Relaxed structures from a DFT study of a free-standing (211) film of 4 cation layers cut from antipolar orthorhombic (Pbca) Hf0.5Zr0.5O2; indexed on a 10.0 × 5.2 × 5.1 Å cell, Hf and Zr in alternate planes, bare

They can include metastable forms, forms that only their symmetry keeps from distorting, and reference structures, such as a clean host or a free molecule. Many lattices were held, and may come from another functional. Learned potentials proposed many of the starting structures, and made any amorphous part.

A film (16 Hf, 64 O and 16 Zr atoms), relaxed in r2SCAN+rVV10:
96
Lattice="7.2856 0 0 0.2476 12.3884 0 0 0 25.2" pbc="T T F"
O 5.141 8.301 6.995
O 4.244 3.331 7.224
O 2.36 9.576 7.221
O 3.246 6.144 7.292
O 7.012 0.182 7.423
O 6.973 5.888 7.443
O 3.592 12.317 7.519
O 1.362 3.205 7.915
O 6.991 10.101 7.914
Zr 4.94 5.064 7.995
Zr 1.589 11.211 7.998
Zr 6.735 7.982 8.092
Hf 3.499 8.22 8.137
Zr 3.261 1.892 8.214
Hf 1.575 5.308 8.207
Hf 5.497 11.491 8.272
Hf 7.125 1.922 8.518
O 1.555 7.385 8.741
O 5.141 1.173 8.829
O 1.508 0.865 9.111
O 5.232 6.934 9.129
O 4.309 10.021 9.099
O 6.115 3.751 9.162
O 3.279 4.799 9.421
O 1.615 10.551 9.899
O 0.696 5.447 10.119
O 7 8.428 10.203
O 6.21 11.645 10.184
O 3.4 2.251 10.316
O 3.397 8.056 10.418
O 7.039 1.881 10.598
Zr 1.482 7.273 10.897
O 3.555 12.204 10.936
Zr 5.031 1.019 11.048
Zr 3.394 10.163 11.045
Zr 6.874 4.03 11.1
Hf 1.684 1.158 11.221
Hf 5.358 7.408 11.155
Hf 3.495 4.147 11.315
Hf 7.301 10.302 11.295
O 5.192 5.368 11.379
O 1.54 3.265 11.691
O 5.367 9.534 11.767
O 5.154 2.924 12.001
O 1.729 9.168 12.014
O 2.497 5.897 12.069
O 0.825 12.077 12.097
O 7.082 7.056 12.321
O 5.162 0.228 12.913
O 2.472 1.37 13.146
O 4.402 7.631 13.071
O 3.521 10.555 13.216
O 7.114 4.403 13.254
O 7.191 10.161 13.445
O 3.473 4.052 13.531
O 7.044 1.963 13.827
Zr 1.504 3.169 13.913
Zr 5.246 9.399 13.923
Zr 3.322 6.178 13.988
Hf 5.403 3.306 14.125
Zr 7.195 12.309 14.059
Hf 7.253 6.299 14.201
Hf 1.866 9.552 14.161
Hf 3.521 0.041 14.332
O 1.659 7.508 14.253
O 5.266 5.435 14.635
O 1.875 11.633 14.803
O 1.588 5.068 14.94
O 6.294 8.019 15.036
O 5.532 11.291 15.023
O 4.274 1.869 15.075
O 3.594 9.114 15.305
O 1.67 2.478 15.801
O 7.043 0.392 16.1
O 6.14 3.53 16.062
O 3.486 6.456 16.117
O 0.924 9.657 16.067
O 7.162 6.163 16.412
O 3.727 12.301 16.497
Zr 5.164 5.394 16.736
Zr 3.43 1.997 17.042
Hf 1.747 5.434 17.001
Zr 7.044 8.251 16.969
Zr 1.745 11.446 17.129
Hf 5.785 11.742 17.084
Hf 0.074 2.26 17.192
Hf 3.656 8.456 17.198
O 3.581 4.133 17.311
O 5.488 9.622 17.255
O 1.713 7.382 17.707
O 5.339 1.398 17.783
O 5.236 7.15 17.819
O 1.744 1.179 17.946
O 0.739 3.992 17.963
O 2.854 10.068 18.01
O 7.368 11.319 18.205
